Relaxed structures from a DFT study of B on Si's site in SiC (P63mc)

They can include metastable forms and reference structures, such as a clean host or a free molecule. Learned potentials proposed many of the starting structures, and made any amorphous part.

A periodic cell (BC48Si47, charge -1), relaxed in r2SCAN:
96
Lattice="0 0 10.0772 9.2335 5.3309 0 0 10.6619 0" pbc="T T T"
B 0 0.001 0.009
C 9.232 5.331 1.76
C 1.537 2.664 1.885
C 4.616 2.665 1.888
C -0.001 5.331 1.888
C 3.077 5.331 1.888
C 6.157 5.331 1.885
C 1.537 7.998 1.886
C 4.617 7.996 1.888
C 7.696 7.995 1.885
C 3.074 10.661 1.885
C 6.155 10.661 1.888
C 7.694 13.329 1.886
Si 3.072 1.774 2.515
Si 1.536 4.436 2.514
Si 4.621 4.444 2.515
Si 7.722 4.459 2.481
Si 3.071 7.112 2.514
Si 6.158 7.105 2.514
Si 9.232 7.073 2.481
Si 1.507 9.79 2.48
Si 4.608 9.775 2.514
Si 7.694 9.767 2.515
Si 6.158 12.442 2.515
Si 9.231 12.443 2.514
C 0 1.769 4.394
C 3.078 1.777 4.413
C 1.539 4.439 4.414
C 4.619 4.445 4.414
C 7.7 4.446 4.394
C -0.001 7.107 4.413
C 3.074 7.11 4.414
C 6.155 7.108 4.412
C 1.531 9.777 4.393
C 4.613 9.775 4.414
C 7.694 9.77 4.414
C 6.158 12.44 4.415
Si -0.001 0 5.033
Si 1.534 2.657 5.038
Si 4.617 2.666 5.038
Si 0.001 5.33 5.038
Si 3.079 5.332 5.04
Si 6.167 5.331 5.038
Si 1.534 8.006 5.038
Si 4.617 7.997 5.038
Si 7.7 7.987 5.038
Si 3.067 10.662 5.038
Si 6.156 10.662 5.04
Si 7.7 13.337 5.039
C 0 0 6.909
C 1.535 2.655 6.931
C 4.616 2.665 6.926
C 0.001 5.333 6.926
C 3.078 5.331 6.93
C 6.167 5.332 6.931
C 1.532 8.006 6.93
C 4.618 7.996 6.926
C 7.7 7.986 6.931
C 3.067 10.664 6.93
C 6.156 10.662 6.93
C 7.702 13.336 6.931
Si 1.513 0.873 7.601
Si 3.073 3.549 7.56
Si 0.001 3.553 7.562
Si 6.159 3.555 7.562
Si 1.539 6.229 7.56
Si 4.626 6.217 7.56
Si 7.722 6.205 7.6
Si 0.001 8.916 7.601
Si 3.077 8.886 7.562
Si 6.163 8.879 7.559
Si 4.61 11.548 7.56
Si 7.697 11.559 7.56
C 1.428 0.826 9.497
C 3.066 3.542 9.454
C 0.002 3.559 9.454
C 6.156 3.553 9.454
C 1.537 6.24 9.454
C 4.637 6.214 9.454
C 7.808 6.157 9.496
C 3.082 8.885 9.455
C 6.171 8.873 9.453
C 0.002 9.015 9.497
C 4.601 11.546 9.454
C 7.699 11.569 9.454
Si 1.517 2.62 10.071
Si 4.616 2.665 10.074
Si 0.001 5.335 10.074
Si 3.078 5.331 10.073
Si 6.208 5.335 10.071
Si 1.51 8.039 10.072
Si 4.619 7.995 10.073
Si 7.717 7.951 10.071
Si 3.027 10.667 10.071
Si 6.156 10.662 10.073
Si 7.725 13.37 10.071

A periodic cell (BC48Si47, charge -1), relaxed in r2SCAN:
96
Lattice="0 0 10.0772 9.2335 5.3309 0 0 10.6619 0" pbc="T T T"
Si 0 0.026 0.045
Si 1.517 2.652 0.044
Si 4.609 2.663 0.003
Si 0 5.328 0.001
Si 3.072 5.325 0.003
Si 6.159 5.332 0.001
Si 1.536 8.004 0.003
Si 4.625 7.994 0.003
Si 7.718 7.983 0.045
Si 3.075 10.663 0.001
Si 6.161 10.655 0.004
Si 7.697 13.335 0.003
C 1.43 2.603 1.931
C 4.598 2.658 1.891
C -0.001 5.334 1.887
C 3.062 5.319 1.891
C 6.152 5.329 1.887
C 9.232 5.454 1.932
C 7.803 7.933 1.932
C 1.534 8.015 1.891
C 4.633 7.989 1.891
C 6.169 10.648 1.891
C 3.08 10.659 1.887
C 7.696 13.345 1.891
Si 3.025 1.777 2.514
Si 1.512 4.397 2.514
Si 4.612 4.44 2.515
Si 7.718 4.484 2.514
Si 3.075 7.107 2.517
Si 6.204 7.108 2.514
B 9.228 7.106 2.516
Si 7.717 9.728 2.515
Si 1.511 9.815 2.514
Si 4.617 9.771 2.516
Si 6.153 12.437 2.517
Si 9.231 12.441 2.516
C 9.232 7.107 4.283
C 1.536 4.442 4.411
C 4.614 4.441 4.413
C 7.692 4.444 4.412
C 3.077 7.108 4.415
C 6.156 7.105 4.412
C 1.539 9.775 4.412
C 4.618 9.772 4.414
C 7.697 9.773 4.412
C 3.075 12.436 4.412
C 6.155 12.438 4.415
C 9.232 12.44 4.414
Si -0.001 0.035 4.996
Si 1.508 2.648 4.996
Si 4.61 2.662 5.034
Si 0.001 5.328 5.034
Si 3.072 5.327 5.035
Si 6.157 5.332 5.034
Si 1.538 8.003 5.034
Si 4.624 7.994 5.035
Si 7.725 7.979 4.997
Si 3.076 10.663 5.034
Si 6.162 10.658 5.035
Si 7.695 13.334 5.035
C 0 0.009 6.905
C 1.53 2.66 6.904
C 4.613 2.664 6.927
C 0 5.331 6.926
C 3.075 5.328 6.927
C 6.156 5.33 6.926
C 1.538 8 6.927
C 4.621 7.995 6.928
C 7.704 7.991 6.905
C 3.078 10.661 6.926
C 6.158 10.659 6.928
C 7.695 13.33 6.927
Si 1.534 0.891 7.555
Si 0.001 3.547 7.556
Si 3.064 3.546 7.558
Si 6.154 3.554 7.558
Si 1.538 6.221 7.558
Si 4.617 6.216 7.558
Si 7.701 6.222 7.555
Si 0.001 8.901 7.558
Si 3.082 8.885 7.558
Si 6.171 8.876 7.558
Si 4.618 11.547 7.558
Si 7.697 11.552 7.558
C 1.539 0.889 9.45
C 0.001 3.553 9.45
C 7.697 6.22 9.45
C 3.063 3.545 9.461
C 6.152 3.553 9.453
C 1.539 6.224 9.454
C 4.615 6.216 9.453
C 0.001 8.904 9.461
C 3.084 8.884 9.453
C 6.173 8.876 9.461
C 4.621 11.547 9.453
C 7.697 11.555 9.454

A periodic cell (BC48Si47, charge +1), relaxed in r2SCAN:
96
Lattice="0 0 10.0772 9.2335 5.3309 0 0 10.6619 0" pbc="T T T"
Si 4.614 2.665 0
Si 3.072 5.335 0
Si 1.544 8.003 0
Si 4.62 7.993 0.001
Si 6.162 10.668 0
Si 7.689 13.336 0.001
C 1.412 2.595 1.925
C 4.591 2.663 1.886
C 3.058 5.317 1.886
C 6.145 5.329 1.886
C 9.231 5.47 1.932
C 7.816 7.926 1.934
C 1.532 8.022 1.885
C 4.637 7.992 1.887
C 6.173 10.649 1.886
C 3.084 10.661 1.883
C 9.232 10.672 1.882
C 7.698 13.352 1.887
B 9.23 7.11 2.187
Si 3.037 1.766 2.508
Si 1.505 4.417 2.507
Si 4.605 4.441 2.517
Si 7.697 4.485 2.513
Si 3.075 7.11 2.517
Si 6.191 7.096 2.512
Si 7.723 9.749 2.509
Si 1.531 9.815 2.511
Si 4.623 9.77 2.516
Si 6.152 12.443 2.516
Si 9.23 12.451 2.516
C 3.08 1.78 4.41
C 4.615 4.446 4.412
C 7.691 4.444 4.414
C 1.539 4.45 4.409
C 3.075 7.112 4.411
C 6.15 7.111 4.413
C 1.538 9.775 4.412
C 4.615 9.777 4.412
C 7.691 9.781 4.41
C 6.154 12.443 4.411
C 9.232 12.442 4.411
C 9.231 7.114 4.57
Si 1.567 2.687 5.014
Si 4.621 2.672 5.033
Si 0 5.338 5.032
Si 3.081 5.338 5.034
Si 6.153 5.334 5.035
Si 1.539 7.997 5.033
Si 4.612 8.002 5.033
Si 7.667 8.017 5.016
Si -0.001 10.639 5.018
Si 3.08 10.666 5.032
Si 6.152 10.67 5.033
Si 7.695 13.329 5.034
C 0.001 0.008 6.937
C 1.535 2.667 6.933
C 4.616 2.67 6.924
C 0.001 5.337 6.923
C 3.077 5.334 6.924
C 6.153 5.333 6.926
C 1.539 8.001 6.925
C 4.618 8 6.926
C 7.7 7.998 6.935
C 3.081 10.664 6.924
C 6.157 10.664 6.925
C 7.694 13.332 6.926
Si 0.003 3.567 7.547
Si 7.691 6.221 7.549
Si 1.548 11.551 7.548
Si 3.087 3.562 7.556
Si 6.157 3.556 7.558
Si 1.542 6.226 7.554
Si 4.616 6.224 7.557
Si 0.003 8.883 7.556
Si 3.08 8.887 7.556
Si 6.152 8.893 7.555
Si 4.622 11.555 7.555
Si 7.695 11.557 7.555
C 1.539 6.227 9.449
C 4.622 11.552 9.449
C 7.697 11.558 9.45
C 0.001 3.559 9.452
C 3.068 3.552 9.462
C 6.152 3.557 9.451
C 4.614 6.22 9.451
C 7.691 6.22 9.456
C 0 8.898 9.464
C 3.084 8.887 9.45
C 6.167 8.882 9.465
C 1.544 11.552 9.453
Si 0.002 0.02 10.075
Si 1.527 2.661 10.074
Si 0 5.346 10.072
Si 6.145 5.329 10.076
Si 7.711 7.992 10.076
Si 3.09 10.659 10.072

A periodic cell (BC92Si91, charge -1), relaxed in r2SCAN:
184
Lattice="1.5389 7.9964 10.0772 10.7724 7.9964 0 -9.2335 10.6619 0" pbc="T T T"
Si -1.515 2.654 0.045
Si 1.516 2.654 0.044
Si -3.074 5.325 0.003
Si 0 5.327 0.002
Si 3.074 5.324 0.003
Si 7.7 8 0.004
Si -6.162 10.665 0.002
Si 6.164 10.662 0.004
Si -4.625 13.328 0.002
Si 0.004 16 0.003
Si 3.071 16 0.003
Si 1.538 18.686 0.045
C 1.442 2.611 1.927
C 0 5.333 1.885
C 3.066 5.318 1.889
C -4.615 7.994 1.886
C -1.538 7.996 1.886
C 1.539 7.997 1.886
C 4.615 7.994 1.887
C 7.692 7.997 1.887
C 9.332 10.606 1.929
C -6.154 10.661 1.886
C -3.078 10.663 1.886
C 0 10.663 1.887
C 3.082 10.662 1.888
C 6.173 10.659 1.889
C -4.634 13.325 1.889
C -1.541 13.332 1.886
C 1.538 13.331 1.888
C 4.616 13.329 1.888
C 7.707 13.314 1.889
C -3.08 15.992 1.887
C 0.006 16.012 1.89
C 3.071 16.011 1.89
C 1.538 18.773 1.928
Si -1.512 4.399 2.516
Si 1.514 4.399 2.516
Si -3.074 7.099 2.517
Si 0 7.101 2.516
Si 3.075 7.098 2.517
Si 6.161 7.11 2.517
Si -4.622 9.776 2.517
Si -1.54 9.773 2.518
Si 1.54 9.772 2.519
Si 4.628 9.772 2.519
Si 7.746 9.775 2.517
B 10.771 9.775 2.516
Si -6.207 12.44 2.515
Si -3.089 12.442 2.517
Si -0.001 12.442 2.518
Si 3.078 12.44 2.519
Si 6.164 12.435 2.517
Si -4.624 15.101 2.514
Si -1.534 15.115 2.517
Si 1.539 15.115 2.517
Si 4.611 15.113 2.517
Si 0.026 17.816 2.517
Si 3.052 17.816 2.516
C 1.537 20.437 4.297
C 1.535 4.445 4.412
C 0.001 7.11 4.412
C 3.074 7.108 4.412
C -4.616 9.774 4.413
C -1.538 9.775 4.413
C 1.539 9.775 4.413
C 4.615 9.773 4.414
C 7.693 9.772 4.413
C -6.157 12.438 4.412
C -3.079 12.439 4.412
C -0.001 12.441 4.414
C 3.078 12.44 4.415
C 6.156 12.438 4.413
C 9.236 12.442 4.413
C -4.621 15.103 4.411
C -1.541 15.106 4.413
C 1.538 15.108 4.413
C 4.617 15.105 4.413
C 7.696 15.105 4.412
C -3.081 17.769 4.413
C -0.004 17.773 4.413
C 3.079 17.773 4.412
Si 0 5.328 5.035
Si -1.537 7.996 5.038
Si 1.538 7.997 5.04
Si 4.614 7.995 5.037
Si 9.259 10.648 4.996
Si -3.079 10.663 5.038
Si 0 10.663 5.04
Si 3.078 10.662 5.04
Si 6.161 10.658 5.035
Si -4.626 13.325 5.033
Si -1.542 13.329 5.037
Si 1.539 13.332 5.037
Si 4.619 13.328 5.037
Si 7.701 13.324 5.033
Si -6.165 15.99 5.034
Si -3.083 15.993 5.035
Si -0.002 16.003 5.032
Si 3.078 16.003 5.033
Si 6.157 15.993 5.035
Si -1.537 18.662 5.033
Si 1.538 18.692 4.994
Si 4.612 18.662 5.033
Si 3.049 21.31 4.995
C 1.538 7.999 6.927
C -3.076 10.663 6.929
C 0.001 10.663 6.926
C 3.077 10.663 6.927
C 6.155 10.661 6.927
C -4.62 13.328 6.925
C -1.539 13.327 6.927
C 1.54 13.331 6.926
C 4.616 13.327 6.928
C 7.695 13.327 6.924
C 10.773 13.33 6.928
C -6.16 15.994 6.926
C -3.079 15.992 6.925
C 0 15.997 6.924
C 3.078 15.997 6.924
C 6.156 15.992 6.925
C 9.233 15.993 6.926
C -4.618 18.657 6.926
C -1.539 18.659 6.926
C 1.539 18.667 6.908
C 4.616 18.66 6.926
C 0.005 21.322 6.909
C 3.071 21.322 6.908
Si 7.699 11.547 7.549
Si 1.539 16.892 7.547
Si 0.004 19.552 7.548
Si 3.073 19.552 7.549
Si 4.608 22.211 7.549
Si 0.001 8.887 7.565
Si 3.076 8.886 7.564
Si -1.533 11.549 7.567
Si 4.613 11.547 7.565
Si 1.539 11.551 7.564
Si -3.08 14.214 7.557
Si 0 14.219 7.557
Si 3.079 14.219 7.557
Si 6.157 14.214 7.557
Si 9.234 14.215 7.559
Si -7.697 16.888 7.567
Si -4.62 16.88 7.558
Si -1.541 16.883 7.555
Si 4.618 16.884 7.556
Si 7.695 16.881 7.56
Si -3.078 19.546 7.558
Si 6.155 19.548 7.558
Si 1.538 22.21 7.55
C 1.539 16.885 9.448
C 0 19.548 9.449
C 3.078 19.549 9.45
C -1.54 22.211 9.449
C 4.614 22.215 9.45
C 3.076 8.887 9.451
C -1.526 11.545 9.464
C 4.605 11.544 9.463
C 1.539 11.552 9.451
C -3.078 14.214 9.452
C 0 14.217 9.45
C 3.078 14.217 9.451
C 6.154 14.214 9.452
C 9.233 14.217 9.453
C -4.619 16.882 9.452
C -1.541 16.881 9.451
C 4.617 16.882 9.452
C 7.695 16.882 9.453
C 10.772 16.884 9.452
C -3.08 19.547 9.452
C 6.158 19.546 9.453
C 1.539 22.216 9.45
C 3.077 24.894 9.464
Si 7.695 13.327 10.075
Si -3.081 15.992 10.075
Si -0.001 15.993 10.074
Si 3.077 15.993 10.074
Si 6.157 15.991 10.076
Si -1.541 18.66 10.074
Si 1.538 18.661 10.073
Si 4.618 18.66 10.076
Si 0 21.327 10.073
Si 3.077 21.327 10.075
Si 6.154 21.324 10.076

A periodic cell (BC48Si47, charge +1), relaxed in HSE06:
96
Lattice="0 0 10.0772 9.2335 5.3309 0 0 10.6619 0" pbc="T T T"
Si 3.071 5.335 0
Si 1.543 8.007 0
Si 4.62 7.991 0.001
Si 6.163 10.666 -0.001
Si 4.613 13.323 0.001
Si 7.69 13.338 0.001
C 1.41 2.596 1.922
C 4.59 2.658 1.887
C -0.001 5.346 1.883
C 3.057 5.317 1.887
C 6.146 5.328 1.885
C 9.232 5.48 1.926
C 7.818 7.928 1.928
C 1.535 8.026 1.887
C 4.64 7.988 1.888
C 6.175 10.648 1.886
C 3.085 10.66 1.883
C 7.696 13.356 1.887
B 9.231 7.112 2.094
Si 3.033 1.765 2.505
Si 1.504 4.418 2.505
Si 4.605 4.438 2.514
Si 7.701 4.487 2.507
Si 3.076 7.109 2.516
Si 6.195 7.095 2.508
Si 7.726 9.75 2.506
Si 1.528 9.819 2.505
Si 4.625 9.768 2.514
Si 6.153 12.441 2.516
Si 9.231 12.455 2.514
C 3.08 1.78 4.407
C 4.617 4.445 4.41
C 7.692 4.443 4.409
C 1.54 4.45 4.407
C -0.001 7.112 4.41
C 3.078 7.112 4.411
C 6.152 7.111 4.409
C 1.54 9.775 4.407
C 4.615 9.776 4.41
C 7.692 9.781 4.407
C 6.154 12.442 4.411
C 9.232 7.112 4.705
Si 1.598 2.704 5.033
Si 4.622 2.671 5.033
Si 0 5.339 5.035
Si 3.084 5.339 5.032
Si 6.152 5.332 5.037
Si 1.541 7.993 5.032
Si 4.61 8.002 5.034
Si 7.636 8.035 5.033
Si 0 10.599 5.033
Si 3.08 10.664 5.035
Si 6.15 10.67 5.033
Si 7.692 13.324 5.033
C 0.001 0.009 6.939
C 1.535 2.667 6.938
C 4.616 2.667 6.923
C 0.001 5.338 6.922
C 3.077 5.335 6.923
C 6.154 5.333 6.924
C 1.54 8.002 6.923
C 4.618 7.998 6.924
C 7.701 7.998 6.939
C 3.08 10.664 6.923
C 6.158 10.666 6.923
C 7.694 13.332 6.923
Si 0.002 3.57 7.551
Si 3.091 3.565 7.56
Si 6.154 3.555 7.558
Si 1.541 6.227 7.557
Si 4.615 6.222 7.558
Si 7.687 6.218 7.552
Si 0.001 8.875 7.558
Si 3.081 8.886 7.557
Si 6.145 8.896 7.558
Si 1.549 11.549 7.551
Si 4.62 11.553 7.557
Si 7.695 11.557 7.557
C 1.542 0.892 9.448
C 0.001 3.562 9.448
C 1.539 6.23 9.45
C 7.692 6.222 9.449
C 3.07 3.552 9.461
C 6.15 3.556 9.451
C 4.615 6.217 9.451
C 0 8.9 9.46
C 3.085 8.887 9.45
C 6.165 8.882 9.462
C 4.621 11.549 9.45
C 7.697 11.561 9.45
Si 0 0.019 10.065
Si 1.526 2.663 10.065
Si 0 5.346 10.073
Si 6.149 5.329 10.074
Si 7.708 7.993 10.065
Si 3.085 10.66 10.073

A periodic cell (BC48Si47, charge -1), relaxed in HSE06:
96
Lattice="0 0 10.0772 9.2335 5.3309 0 0 10.6619 0" pbc="T T T"
Si 0 0.026 0.045
Si 1.517 2.652 0.044
Si 4.609 2.663 0.003
Si 0 5.328 0.001
Si 3.072 5.325 0.003
Si 6.159 5.332 0.001
Si 1.536 8.004 0.003
Si 4.625 7.994 0.003
Si 7.718 7.983 0.045
Si 3.075 10.663 0.001
Si 6.161 10.655 0.004
Si 7.697 13.335 0.003
C 1.43 2.603 1.931
C 4.598 2.658 1.891
C -0.001 5.334 1.887
C 3.062 5.319 1.891
C 6.152 5.329 1.887
C 9.232 5.454 1.932
C 7.803 7.933 1.932
C 1.534 8.015 1.891
C 4.633 7.989 1.891
C 6.169 10.648 1.891
C 3.08 10.659 1.887
C 7.696 13.345 1.891
Si 3.025 1.777 2.514
Si 1.512 4.397 2.514
Si 4.612 4.44 2.515
Si 7.718 4.484 2.514
Si 3.075 7.107 2.517
Si 6.204 7.108 2.514
B 9.228 7.106 2.516
Si 7.717 9.728 2.515
Si 1.511 9.815 2.514
Si 4.617 9.771 2.516
Si 6.153 12.437 2.517
Si 9.231 12.441 2.516
C 9.232 7.107 4.283
C 1.536 4.442 4.411
C 4.614 4.441 4.413
C 7.692 4.444 4.412
C 3.077 7.108 4.415
C 6.156 7.105 4.412
C 1.539 9.775 4.412
C 4.618 9.772 4.414
C 7.697 9.773 4.412
C 3.075 12.436 4.412
C 6.155 12.438 4.415
C 9.232 12.44 4.414
Si -0.001 0.035 4.996
Si 1.508 2.648 4.996
Si 4.61 2.662 5.034
Si 0.001 5.328 5.034
Si 3.072 5.327 5.035
Si 6.157 5.332 5.034
Si 1.538 8.003 5.034
Si 4.624 7.994 5.035
Si 7.725 7.979 4.997
Si 3.076 10.663 5.034
Si 6.162 10.658 5.035
Si 7.695 13.334 5.035
C 0 0.009 6.905
C 1.53 2.66 6.904
C 4.613 2.664 6.927
C 0 5.331 6.926
C 3.075 5.328 6.927
C 6.156 5.33 6.926
C 1.538 8 6.927
C 4.621 7.995 6.928
C 7.704 7.991 6.905
C 3.078 10.661 6.926
C 6.158 10.659 6.928
C 7.695 13.33 6.927
Si 1.534 0.891 7.555
Si 0.001 3.547 7.556
Si 3.064 3.546 7.558
Si 6.154 3.554 7.558
Si 1.538 6.221 7.558
Si 4.617 6.216 7.558
Si 7.701 6.222 7.555
Si 0.001 8.901 7.558
Si 3.082 8.885 7.558
Si 6.171 8.876 7.558
Si 4.618 11.547 7.558
Si 7.697 11.552 7.558
C 1.539 0.889 9.45
C 0.001 3.553 9.45
C 7.697 6.22 9.45
C 3.063 3.545 9.461
C 6.152 3.553 9.453
C 1.539 6.224 9.454
C 4.615 6.216 9.453
C 0.001 8.904 9.461
C 3.084 8.884 9.453
C 6.173 8.876 9.461
C 4.621 11.547 9.453
C 7.697 11.555 9.454

A periodic cell (BC48Si47, net moment 1 μB), relaxed in HSE06:
96
Lattice="0 0 10.0772 9.2335 5.3309 0 0 10.6619 0" pbc="T T T"
Si 0.005 0.03 0.033
Si 1.519 2.653 0.035
Si 7.724 7.984 0.033
C 1.432 2.604 1.926
C 4.601 2.66 1.885
C 0.003 5.333 1.88
C 3.066 5.32 1.885
C 6.152 5.328 1.88
C 9.228 5.451 1.921
C 7.799 7.93 1.921
C 1.535 8.018 1.884
C 4.635 7.992 1.885
C 6.173 10.646 1.884
C 3.08 10.663 1.88
C 7.7 13.343 1.884
B 0.023 1.79 2.527
Si 3.039 1.779 2.52
Si 1.522 4.407 2.519
Si 4.618 4.443 2.517
Si 7.719 4.485 2.517
Si 0.005 7.114 2.518
Si 3.083 7.112 2.519
Si 6.207 7.105 2.518
Si 7.729 9.733 2.518
Si 1.522 9.821 2.518
Si 4.625 9.774 2.518
Si 6.161 12.44 2.518
C 0.007 1.78 4.279
C 1.539 4.445 4.41
C 4.617 4.443 4.41
C 7.693 4.445 4.409
C 0.001 7.11 4.41
C 3.079 7.111 4.411
C 6.158 7.106 4.409
C 1.541 9.779 4.408
C 4.619 9.773 4.41
C 7.702 9.773 4.408
C 3.08 12.438 4.41
C 6.158 12.438 4.411
Si 1.512 2.651 5.002
Si 4.611 2.664 5.037
Si 0 5.329 5.037
Si 3.073 5.328 5.037
Si 6.155 5.331 5.036
Si 9.228 5.361 5
Si 1.536 8.002 5.035
Si 4.622 7.994 5.036
Si 7.719 7.978 5
Si 3.075 10.663 5.037
Si 6.16 10.656 5.036
Si 7.694 13.333 5.035
C 0.002 0.011 6.902
C 1.534 2.662 6.905
C 4.615 2.665 6.925
C 0.003 5.332 6.924
C 3.078 5.33 6.926
C 6.157 5.331 6.924
C 1.54 8.001 6.924
C 4.622 7.996 6.925
C 7.707 7.991 6.902
C 3.081 10.662 6.924
C 6.161 10.659 6.924
C 7.697 13.331 6.924
Si 1.536 0.892 7.552
Si 0.002 3.549 7.552
Si 3.067 3.547 7.557
Si 6.154 3.554 7.556
Si 1.539 6.222 7.556
Si 4.617 6.217 7.556
Si 7.699 6.221 7.551
Si 0 8.9 7.554
Si 3.082 8.886 7.555
Si 6.17 8.877 7.554
Si 4.619 11.548 7.556
Si 7.698 11.553 7.556
C 0.004 3.555 9.445
C 6.154 3.554 9.449
C 1.541 6.225 9.45
C 4.617 6.217 9.45
C 7.697 6.219 9.444
C 3.086 8.886 9.449
C 4.624 11.547 9.45
C 1.542 11.551 9.445
C 7.699 11.555 9.449
C 3.065 3.546 9.46
C 0.002 8.904 9.457
C 6.175 8.875 9.457
Si 4.614 2.665 10.075
Si 0.004 5.331 10.072
Si 3.077 5.328 10.075
Si 6.161 5.333 10.072
Si 1.541 8.007 10.074
Si 4.628 7.995 10.074
Si 3.081 10.665 10.072
Si 6.166 10.657 10.074
Si 7.7 13.336 10.074

A periodic cell (BC48Si47, charge +1), relaxed in DD-RSH-CAM:
96
Lattice="0 0 10.0772 9.2335 5.3309 0 0 10.6619 0" pbc="T T T"
Si 3.071 5.335 0
Si 1.542 8.007 0
Si 4.619 7.991 0
Si 6.163 10.666 -0.001
Si 4.613 13.323 0
Si 7.69 13.338 0.001
C 1.41 2.596 1.923
C 4.59 2.658 1.887
C -0.001 5.347 1.883
C 3.057 5.316 1.886
C 6.146 5.328 1.885
C 9.231 5.48 1.927
C 7.818 7.928 1.929
C 1.535 8.026 1.886
C 4.64 7.988 1.887
C 6.175 10.648 1.886
C 3.085 10.659 1.883
C 7.696 13.356 1.887
B 9.23 7.112 2.091
Si 3.033 1.765 2.505
Si 1.503 4.418 2.504
Si 4.605 4.438 2.513
Si 7.701 4.487 2.506
Si 3.076 7.109 2.516
Si 6.195 7.095 2.507
Si 7.726 9.75 2.506
Si 1.528 9.819 2.505
Si 4.625 9.768 2.514
Si 6.153 12.44 2.516
Si 9.231 12.455 2.514
C 3.08 1.779 4.407
C 4.616 4.445 4.409
C 7.691 4.443 4.409
C 1.54 4.45 4.407
C -0.001 7.112 4.41
C 3.078 7.112 4.411
C 6.152 7.11 4.409
C 1.539 9.775 4.407
C 4.615 9.776 4.41
C 7.692 9.78 4.407
C 6.154 12.442 4.411
C 9.232 7.112 4.712
Si 1.599 2.705 5.034
Si 4.622 2.671 5.032
Si 0 5.339 5.035
Si 3.083 5.339 5.032
Si 6.152 5.332 5.037
Si 1.541 7.994 5.032
Si 4.611 8.002 5.033
Si 7.635 8.035 5.035
Si -0.001 10.598 5.034
Si 3.081 10.664 5.035
Si 6.15 10.67 5.033
Si 7.692 13.324 5.032
C 0.001 0.009 6.941
C 1.535 2.667 6.94
C 4.616 2.667 6.923
C 0.001 5.338 6.921
C 3.077 5.335 6.922
C 6.154 5.333 6.924
C 1.54 8.002 6.922
C 4.618 7.998 6.924
C 7.701 7.998 6.941
C 3.08 10.664 6.923
C 6.158 10.666 6.923
C 7.693 13.332 6.923
Si 0.002 3.57 7.551
Si 3.092 3.566 7.559
Si 6.154 3.555 7.558
Si 1.541 6.227 7.556
Si 4.615 6.222 7.558
Si 7.687 6.218 7.552
Si 0.001 8.875 7.558
Si 3.081 8.886 7.557
Si 6.145 8.897 7.558
Si 1.549 11.549 7.551
Si 4.62 11.553 7.557
Si 7.695 11.557 7.557
C 1.542 0.892 9.448
C 0.001 3.563 9.448
C 1.539 6.23 9.45
C 7.692 6.222 9.449
C 3.071 3.553 9.461
C 6.151 3.556 9.451
C 4.615 6.218 9.451
C 0 8.899 9.46
C 3.085 8.887 9.45
C 6.164 8.883 9.462
C 4.621 11.549 9.451
C 7.697 11.561 9.45
Si 0 0.018 10.064
Si 1.526 2.663 10.064
Si 0 5.346 10.072
Si 6.149 5.329 10.074
Si 7.708 7.994 10.064
Si 3.085 10.66 10.073

A periodic cell (BC48Si47, charge -1), relaxed in DD-RSH-CAM:
96
Lattice="0 0 10.0772 9.2335 5.3309 0 0 10.6619 0" pbc="T T T"
Si 0 0.026 0.045
Si 1.517 2.652 0.044
Si 4.609 2.663 0.003
Si 0 5.328 0.001
Si 3.072 5.325 0.003
Si 6.159 5.332 0.001
Si 1.536 8.004 0.003
Si 4.625 7.994 0.003
Si 7.718 7.983 0.045
Si 3.075 10.663 0.001
Si 6.161 10.655 0.004
Si 7.697 13.335 0.003
C 1.43 2.603 1.931
C 4.598 2.658 1.891
C -0.001 5.334 1.887
C 3.062 5.319 1.891
C 6.152 5.329 1.887
C 9.232 5.454 1.932
C 7.803 7.933 1.932
C 1.534 8.015 1.891
C 4.633 7.989 1.891
C 6.169 10.648 1.891
C 3.08 10.659 1.887
C 7.696 13.345 1.891
Si 3.025 1.777 2.514
Si 1.512 4.397 2.514
Si 4.612 4.44 2.515
Si 7.718 4.484 2.514
Si 3.075 7.107 2.517
Si 6.204 7.108 2.514
B 9.228 7.106 2.516
Si 7.717 9.728 2.515
Si 1.511 9.815 2.514
Si 4.617 9.771 2.516
Si 6.153 12.437 2.517
Si 9.231 12.441 2.516
C 9.232 7.107 4.283
C 1.536 4.442 4.411
C 4.614 4.441 4.413
C 7.692 4.444 4.412
C 3.077 7.108 4.415
C 6.156 7.105 4.412
C 1.539 9.775 4.412
C 4.618 9.772 4.414
C 7.697 9.773 4.412
C 3.075 12.436 4.412
C 6.155 12.438 4.415
C 9.232 12.44 4.414
Si -0.001 0.035 4.996
Si 1.508 2.648 4.996
Si 4.61 2.662 5.034
Si 0.001 5.328 5.034
Si 3.072 5.327 5.035
Si 6.157 5.332 5.034
Si 1.538 8.003 5.034
Si 4.624 7.994 5.035
Si 7.725 7.979 4.997
Si 3.076 10.663 5.034
Si 6.162 10.658 5.035
Si 7.695 13.334 5.035
C 0 0.009 6.905
C 1.53 2.66 6.904
C 4.613 2.664 6.927
C 0 5.331 6.926
C 3.075 5.328 6.927
C 6.156 5.33 6.926
C 1.538 8 6.927
C 4.621 7.995 6.928
C 7.704 7.991 6.905
C 3.078 10.661 6.926
C 6.158 10.659 6.928
C 7.695 13.33 6.927
Si 1.534 0.891 7.555
Si 0.001 3.547 7.556
Si 3.064 3.546 7.558
Si 6.154 3.554 7.558
Si 1.538 6.221 7.558
Si 4.617 6.216 7.558
Si 7.701 6.222 7.555
Si 0.001 8.901 7.558
Si 3.082 8.885 7.558
Si 6.171 8.876 7.558
Si 4.618 11.547 7.558
Si 7.697 11.552 7.558
C 1.539 0.889 9.45
C 0.001 3.553 9.45
C 7.697 6.22 9.45
C 3.063 3.545 9.461
C 6.152 3.553 9.453
C 1.539 6.224 9.454
C 4.615 6.216 9.453
C 0.001 8.904 9.461
C 3.084 8.884 9.453
C 6.173 8.876 9.461
C 4.621 11.547 9.453
C 7.697 11.555 9.454
